Relaxed surfaces of Ta3V7Si6 (Cm)

Miller indices refer to the conventional cell with roughly a = 13.5 Å, b = 4.8 Å, c = 9.6 Å, beta = 135.0°. A slab's termination, or an adsorbate's site, needn't be the most stable one. Unless it was free, the lattice is the bulk crystal's, which may come from another functional.

A (101) slab (30 Si, 15 Ta and 35 V atoms), relaxed in r2SCAN with the first 24 atoms held:
80
Lattice="4.8072 0 0 0 21.4056 0 0 0 24.7688" pbc="T T F"
V 0 12.775 10.59
Ta 0 1.577 10.801
Ta 0 19.784 10.815
Si 2.404 6.395 10.899
Si 0 8.582 11.73
V 2.404 13.391 11.884
Ta 2.404 16.627 11.853
V 2.404 2.199 12.113
V 0 6.143 12.325
Si 0 3.658 12.358
V 1.195 10.702 12.41
V 3.612 10.702 12.41
Si 1.232 21.375 12.445
Si 3.575 21.375 12.445
V 0 15.286 12.492
Si 0 17.801 12.491
V 2.404 19.196 12.73
Ta 2.404 7.997 12.94
Ta 2.404 4.8 12.955
Si 0 12.816 13.039
Si 2.404 15.002 13.87
Ta 0 1.642 13.993
V 0 19.811 14.024
V 0 8.62 14.253
Si 0 17.155 7.495
Ta 2.404 3.794 7.652
V 2.404 0.603 7.92
Si 0 12.264 7.956
Si 0 5.032 8.091
Si 1.24 8.426 8.071
Si 3.567 8.426 8.071
V 2.404 10.643 8.094
V 0 14.761 8.205
V 1.227 19.228 8.271
V 3.581 19.228 8.271
V 0 2.54 8.444
V 2.404 6.249 8.528
Si 0 21.393 8.499
Ta 2.404 16.54 8.573
Ta 2.404 13.308 8.713
Si 2.404 2.251 9.65
Ta 0 10.164 9.584
V 0 6.997 9.735
V 0 17.178 10.043
V 2.404 21.143 10.155
V 1.185 4.319 10.259
V 3.622 4.319 10.259
V 2.404 8.872 10.337
Si 1.187 14.955 10.312
Si 3.621 14.955 10.312
Si 2.404 18.601 10.291
Si 2.404 11.387 10.396
Si 2.404 2.819 14.538
Si 2.404 10.075 14.459
V 2.404 12.566 14.458
Si 1.182 6.39 14.59
Si 3.625 6.39 14.59
V 1.2 17.107 14.552
V 3.607 17.107 14.552
V 2.404 0.278 14.697
V 0 4.195 14.816
Ta 0 14.423 15.106
Si 2.404 19.207 15.123
Ta 0 11.257 15.223
Ta 2.404 8.107 16.106
Si 0 0.057 16.231
V 2.404 4.78 16.175
V 2.404 15.19 16.316
V 0 18.955 16.255
V 1.235 2.215 16.571
V 3.572 2.215 16.571
V 0 6.668 16.668
V 2.404 10.74 16.762
Si 1.256 12.939 16.808
Si 3.551 12.939 16.808
Si 0 16.492 16.768
Si 0 9.166 16.881
Ta 2.404 20.762 17.086
Ta 2.404 17.748 17.153
Si 0 4.284 17.319

A (111) slab (24 Si, 12 Ta and 28 V atoms), relaxed in r2SCAN with the first 22 atoms held:
64
Lattice="7.182 0 0 2.4096 9.5913 0 0 0 27.5867" pbc="T T F"
V 3.355 7.92 11.792
Ta 7.653 9.389 11.768
V 6.11 2.769 11.962
V 2.686 0.427 12.423
Ta 3.534 3.434 12.591
Ta 7.862 4.875 12.581
Si 1.214 2.355 12.989
V 6.007 7.21 12.988
Si 8.505 7.462 13.275
Si 5.537 4.882 13.744
V 3.325 6.015 13.719
V 7.056 0.422 13.844
Si 4.809 1.549 13.843
Si 4.329 8.58 14.253
Si 2.039 4.001 14.628
V 6.806 8.805 14.577
V 2.554 1.538 14.988
Ta 6.852 3.007 14.965
V 7.719 5.979 15.159
V 4.295 3.637 15.62
Ta 5.143 6.644 15.788
Ta 2.289 8.085 15.777
Si 3.998 4.953 7.595
V 6.129 3.696 7.712
Si 1.17 2.456 8.002
Si 8.364 7.134 8.093
V 3.647 2.415 8.202
Ta 6.045 6.209 8.645
V 1.766 4.8 8.702
V 6.926 9.191 8.904
Ta 1.932 0.331 9.341
V 3.486 6.789 9.318
Ta 6.25 1.72 9.376
Si 9.22 8.756 9.607
V 4.382 3.959 9.829
Si 6.889 4.289 10.101
Si 3.935 1.652 10.551
V 1.757 2.832 10.558
Si 5.574 7.962 10.621
V 7.885 6.862 10.653
Si 2.728 5.384 11.106
Si 0.437 0.785 11.404
V 5.192 5.629 11.392
V 5.232 0.809 16.179
Si 2.808 5.575 16.196
Si 0.552 1.11 16.489
V 4.91 9.178 16.903
V 1.457 3.607 17.031
Si 6.415 4.763 17.022
Si 7.169 8.091 16.989
Si 3.501 2.138 17.396
V 6.004 2.471 17.754
Si 3.596 7.221 17.982
V 4.154 4.691 18.122
Ta 8.438 6.141 18.177
V 9.314 9.248 18.297
V 5.851 6.737 18.653
Ta 4.326 0.282 18.929
Ta 1.512 1.672 19.017
V 6.791 4.041 19.363
Si 4.482 8.79 19.499
Si 2.105 4.153 19.569
V 4.299 2.923 19.748
Si 6.326 1.519 20.034

A (10-1) slab (18 Si, 9 Ta and 21 V atoms), relaxed in r2SCAN with the first 18 atoms held:
48
Lattice="4.8072 0 0 0 9.5685 0 0 0 29.1587" pbc="T T F"
Si 0 1.586 12.135
Si 2.404 8.009 12.237
V 0 4.079 12.763
V 2.404 5.512 12.791
V 2.404 0.714 13.33
Ta 0 8.83 13.301
Si 0 6.288 13.822
Si 2.404 3.242 13.904
Ta 0 2.147 14.669
V 2.404 7.451 14.684
V 1.195 4.781 15.431
V 3.612 4.781 15.431
Si 1.232 0.014 15.473
Si 3.575 0.014 15.473
V 2.404 2.119 16.154
Ta 0 7.414 16.168
Si 2.404 6.37 16.922
Si 0 3.224 17.024
Si 0 3.509 7.434
V 2.404 8.925 8.234
V 0 0.999 8.297
Ta 2.404 4.029 8.507
V 0 5.586 8.721
Si 0 8.089 8.94
Si 2.404 1.558 9.109
Ta 2.404 6.934 9.766
V 0 2.658 9.884
V 1.204 9.562 10.647
V 3.603 9.562 10.647
Si 1.189 4.811 10.688
Si 3.618 4.811 10.688
V 0 6.955 11.337
Ta 2.404 2.656 11.441
V 2.404 8.859 17.547
V 0 0.734 17.569
Ta 2.404 4.073 18.146
V 0 5.47 18.176
Si 2.404 1.524 18.588
Si 0 7.988 18.614
V 0 2.691 19.444
Ta 2.404 6.893 19.498
V 1.177 9.547 20.085
V 3.63 9.547 20.085
Si 1.183 4.764 20.443
Si 3.624 4.764 20.443
V 0 6.997 20.757
Ta 2.404 2.434 20.972
Si 0 1.51 21.664

A (21-1) slab (36 Si, 18 Ta and 42 V atoms), relaxed in r2SCAN with the first 34 atoms held:
96
Lattice="10.7082 0 0 -2.158 10.4935 0 0 0 26.7035" pbc="T T F"
Si 7.77 0.827 11.415
Si 2.817 7.992 11.369
V 7.205 5.468 11.97
V 8.938 7.551 11.989
Si 3.969 1.221 12.093
V 10.029 1.815 12.216
Ta 2.316 5.577 12.177
V -0.574 4.834 12.384
Si 4.774 4.784 12.375
Si -1.686 10.054 12.424
V 3.695 10.086 12.396
V 5.943 2.593 12.565
Ta 0.805 9.368 12.592
Si 1.353 3.23 12.699
Ta 4.894 7.356 12.798
V 6.616 9.474 12.796
Si 8.171 3.625 13.329
Si 0.258 6.953 13.375
V 1.851 1.1 13.929
V 3.584 3.184 13.949
Ta 7.67 1.21 14.136
Si 7.165 7.347 14.053
V 2.517 7.941 14.175
Si 10.128 0.417 14.334
V 4.78 0.467 14.344
Si 3.668 5.686 14.384
V 9.049 5.719 14.355
V -1.569 8.719 14.524
Ta 6.159 5 14.552
Si 4.549 9.356 14.659
Ta -0.461 2.988 14.758
V 1.262 5.107 14.756
Si 5.612 2.585 15.334
Si 0.659 9.751 15.288
Si 5.004 6.393 7.588
Si 6.884 3.017 8.226
Si 0.482 8.37 8.249
V 9.35 3.87 8.285
Si 3.937 9.995 8.317
Ta 4.371 4.028 8.375
V 0.251 5.851 8.388
V 1.378 0.133 8.521
V 1.523 3.179 8.456
V 5.998 8.416 8.48
Ta 2.991 7.637 8.634
Si 3.433 1.589 8.766
Ta 7.076 5.564 8.832
V 8.008 0.92 8.861
V 8.882 7.679 9.004
Si 10.317 1.839 9.3
Si 2.374 5.272 9.54
V 1.86 9.854 9.916
V 5.745 1.435 9.974
Si 9.255 5.588 10.248
Ta 7.713 9.921 10.172
V 4.671 6.201 10.256
V 0.487 3.938 10.406
Si 5.853 3.925 10.424
Si -0.509 9.134 10.394
V 4.845 9.129 10.425
Ta 8.303 3.212 10.589
V 0.581 6.937 10.571
Si 6.756 7.568 10.723
Ta 1.678 1.239 10.82
V 3.44 3.378 10.82
V 5.021 7.179 15.902
V 6.797 9.343 15.949
Si 1.771 3.012 16.033
Ta 0.171 7.343 16.113
V 7.86 3.609 16.172
V 3.626 1.42 16.305
Si 2.599 6.548 16.317
V 7.975 6.611 16.321
Si 8.956 1.375 16.363
V 3.812 4.325 16.453
Ta 0.762 0.66 16.555
Si -0.802 4.996 16.558
V 6.603 0.735 16.816
Ta 2.753 9.1 16.771
Si 6.073 5.303 17.171
Si 8.837 8.713 17.304
V -0.393 2.878 17.743
V 1.359 5.008 17.796
Si 5.106 8.957 17.941
V 0.393 9.64 17.909
Ta 5.466 2.957 18.111
V 7.108 10.346 18.148
V 2.464 2.123 18.262
Ta 4.097 6.547 18.345
V 6.988 7.367 18.308
V -0.879 6.768 18.442
Si 4.488 0.609 18.458
Si 7.98 2.127 18.494
Ta 8.161 4.738 18.535
Si 1.55 7.457 18.505
Si 3.335 4.212 19.049
